Relaxed point defects in Mg2Hf5O12 (P1)

Each is one defect in a periodic cell, named by the atoms that it adds and removes. Nearby atoms may have rearranged, and its site needn't be the most stable one. Unless it was free, the lattice is the bulk crystal's, which may come from another functional.

One O vacancy (Hf60Mg24O143, charge +1, atomic moments summing to 0.5 μB), relaxed in r2SCAN:
227
Lattice="-7.9659 12.1755 -0.0013 0.9646 8.5515 -11.7533 -9.1692 -3.6198 -11.7604" pbc="T T T"
Hf -14.169 14.456 -22.858
Hf -11.957 11.438 -21.759
O -9.011 4.897 -21.599
Hf -10.063 8.712 -21.196
O -8.034 7.918 -21.056
O -15.039 13.987 -21.083
O -11.985 9.373 -21.019
O -12.949 15.457 -21.038
O -10.291 6.832 -20.24
O -11.27 12.922 -20.241
O -6.238 5.356 -20.133
Mg -8.22 6.063 -20.088
O -13.352 11.358 -20.121
O -8.34 3.399 -19.496
O -9.354 9.45 -19.477
Hf -7.355 9.331 -19.392
Hf -14.32 15.399 -19.408
O -6.818 7.516 -18.658
O -13.818 13.6 -18.667
Hf -11.146 6.229 -18.497
Hf -12.117 12.307 -18.492
Hf -5.146 6.218 -18.45
O -8.936 5.751 -18.143
O -12.076 10.294 -18.085
O -9.922 11.836 -18.144
O -13.041 16.378 -18.084
Mg -11.106 15.86 -17.655
Mg -9.151 3.704 -17.64
Mg -10.135 9.788 -17.636
O -9.357 1.605 -17.251
O -10.323 7.689 -17.252
O -11.299 13.781 -17.263
O -7.221 3.147 -17.159
O -4.306 7.701 -17.249
O -14.229 9.239 -17.175
O -8.193 9.251 -17.173
O -9.166 15.332 -17.182
Hf -8.14 7.182 -16.96
Hf -15.13 13.254 -16.957
Hf -9.095 13.257 -16.966
O -6.317 6.016 -16.664
O -12.358 6.023 -16.65
O -13.322 12.115 -16.649
O -7.292 12.111 -16.648
Hf -5.918 4.116 -15.861
Hf -12.917 10.216 -15.88
Hf -6.885 10.22 -15.872
O -9.99 3.656 -15.714
O -10.964 9.744 -15.714
O -4.931 9.746 -15.71
O -11.925 15.84 -15.732
Hf -10.053 1.401 -15.322
Hf -11.027 7.481 -15.324
Hf -4.991 7.49 -15.318
Hf -11.984 13.571 -15.331
Hf -5.958 13.57 -15.325
O -8.029 0.596 -15.18
O -9.011 6.684 -15.194
O -2.981 6.67 -15.222
O -9.977 12.766 -15.203
O -7.886 14.23 -15.154
O -12.951 8.145 -15.15
O -6.919 8.137 -15.15
O -13.904 14.232 -15.126
O -11.268 5.603 -14.362
O -5.244 5.603 -14.367
O -12.23 11.692 -14.361
O -6.209 11.69 -14.36
O -7.317 4.031 -14.234
Mg -9.209 4.824 -14.208
O -14.307 10.132 -14.241
O -8.283 10.121 -14.244
Mg -16.204 10.905 -14.206
Mg -10.172 10.912 -14.211
Mg -4.14 10.914 -14.209
O -9.245 16.213 -14.249
Mg -11.136 16.998 -14.22
O -9.347 2.129 -13.597
Hf -14.358 8.082 -13.551
O -10.325 8.213 -13.597
O -4.274 8.207 -13.6
O -11.273 14.322 -13.62
O -5.254 14.294 -13.599
Hf -7.346 1.999 -13.508
Hf -8.323 8.09 -13.521
Hf -2.273 8.091 -13.524
Hf -9.279 14.176 -13.53
O -13.82 6.276 -12.792
O -7.789 6.275 -12.787
O -1.75 6.272 -12.796
O -8.776 12.351 -12.785
O -2.708 12.361 -12.778
O -6.805 0.179 -12.732
Hf -12.119 5 -12.616
Hf -6.085 5.002 -12.616
Hf -13.061 11.092 -12.617
Hf -7.056 11.081 -12.616
Hf -8.023 17.164 -12.626
O -9.932 4.53 -12.257
O -3.881 4.52 -12.271
O -10.901 10.596 -12.257
O -4.85 10.6 -12.264
O -5.823 16.674 -12.276
O -8.913 -1.579 -12.239
O -12.075 2.979 -12.211
O -6.037 2.985 -12.196
O -13.062 9.064 -12.203
O -7.004 9.062 -12.206
O -0.964 9.068 -12.215
O -7.974 15.148 -12.215
Mg -10.139 2.474 -11.762
Mg -11.1 8.563 -11.755
Mg -5.055 8.555 -11.76
Mg -6.041 14.626 -11.76
Mg -12.053 14.665 -11.792
O -10.306 0.364 -11.368
O -11.32 6.48 -11.353
O -5.259 6.458 -11.378
O -6.244 12.538 -11.372
O -12.24 12.599 -11.432
O -7.199 18.623 -11.378
O -8.202 1.938 -11.295
O -15.206 7.987 -11.316
O -9.164 8.012 -11.29
O -3.113 8.009 -11.292
O -10.125 14.099 -11.293
O -4.098 14.087 -11.289
Hf -8.136 -0.13 -11.066
Hf -9.096 5.945 -11.082
Hf -3.055 5.94 -11.089
Hf -10.069 12.024 -11.08
Hf -4.03 12.017 -11.081
O -13.336 4.778 -10.776
O -7.301 4.798 -10.772
O -8.276 10.867 -10.771
O -2.22 10.875 -10.763
O -9.226 16.961 -10.774
O -14.169 10.912 -10.633
Hf -13.897 8.94 -10.088
Hf -6.905 2.921 -9.997
Hf -7.83 8.979 -10.01
Hf -1.803 8.981 -9.991
Hf -8.833 15.072 -9.999
O -10.967 2.42 -9.842
O -4.926 2.421 -9.839
O -5.879 8.507 -9.839
O -11.954 8.593 -9.806
O -6.889 14.581 -9.831
Hf -4.988 0.292 -9.51
Hf -11.99 6.224 -9.432
Hf -5.945 6.257 -9.448
Hf 0.091 6.253 -9.445
Hf -6.937 12.331 -9.445
O -6.93 0.854 -9.28
O -9.974 5.447 -9.315
O -3.932 5.452 -9.322
O -7.872 6.905 -9.273
O -1.831 6.912 -9.26
O -11.061 11.488 -9.343
O -4.916 11.542 -9.316
O -8.893 12.958 -9.274
O -6.191 4.366 -8.491
O -7.163 10.45 -8.491
O -8.135 16.554 -8.478
O -8.286 2.818 -8.369
O -2.252 2.801 -8.367
O -9.213 8.877 -8.374
O -3.204 8.892 -8.364
Mg -10.177 3.585 -8.338
Mg -4.131 3.616 -8.324
Mg -11.031 9.675 -8.349
Mg -5.096 9.68 -8.335
Mg -6.081 15.753 -8.333
O -4.294 0.88 -7.723
O -11.274 7.001 -7.735
O -5.242 6.979 -7.722
O -6.228 13.066 -7.722
Hf -9.27 6.85 -7.647
Hf -3.24 6.86 -7.639
Hf -4.225 12.941 -7.641
Hf -10.255 12.952 -7.626
O -9.734 11.109 -6.951
O -8.745 5.042 -6.907
O -2.714 5.038 -6.909
O -3.681 11.126 -6.909
Hf -7.043 3.767 -6.737
Hf -1.012 3.767 -6.732
Hf -8.002 9.842 -6.741
O -11.924 9.44 -6.516
O -4.841 3.28 -6.387
O -5.816 9.369 -6.387
O -6.78 15.454 -6.379
O -7.002 1.752 -6.334
O -7.964 7.826 -6.33
O -1.924 7.832 -6.329
O -8.941 13.918 -6.334
Mg -5.071 1.238 -5.883
Mg -6.023 7.318 -5.88
Mg -6.998 13.406 -5.88
O -6.222 5.223 -5.499
O -7.208 11.307 -5.499
O -3.119 0.682 -5.43
O -4.081 6.775 -5.415
Hf -4.023 4.704 -5.202
Hf -11.048 10.799 -5.235
Hf -4.987 10.787 -5.209
O -2.218 3.556 -4.885
O -9.259 9.634 -4.92
Hf -1.81 1.665 -4.112
Hf -8.817 7.75 -4.128
Hf -2.776 7.748 -4.115
O -6.861 7.275 -3.963
O -7.827 13.367 -3.961
Hf -7.899 11.103 -3.574
O -4.907 4.217 -3.438
O -2.808 5.675 -3.383
O -5.876 10.307 -3.442
O -9.821 11.764 -3.404
O -1.12 3.131 -2.596
O -8.137 9.225 -2.624
O -3.21 1.575 -2.491
O -4.177 7.658 -2.485
Mg -6.07 8.44 -2.469
O -7.188 11.839 -1.855
Hf -4.216 5.623 -1.764
Hf -1.981 2.534 -0.855
Mg -7.971 12.171 -0.013
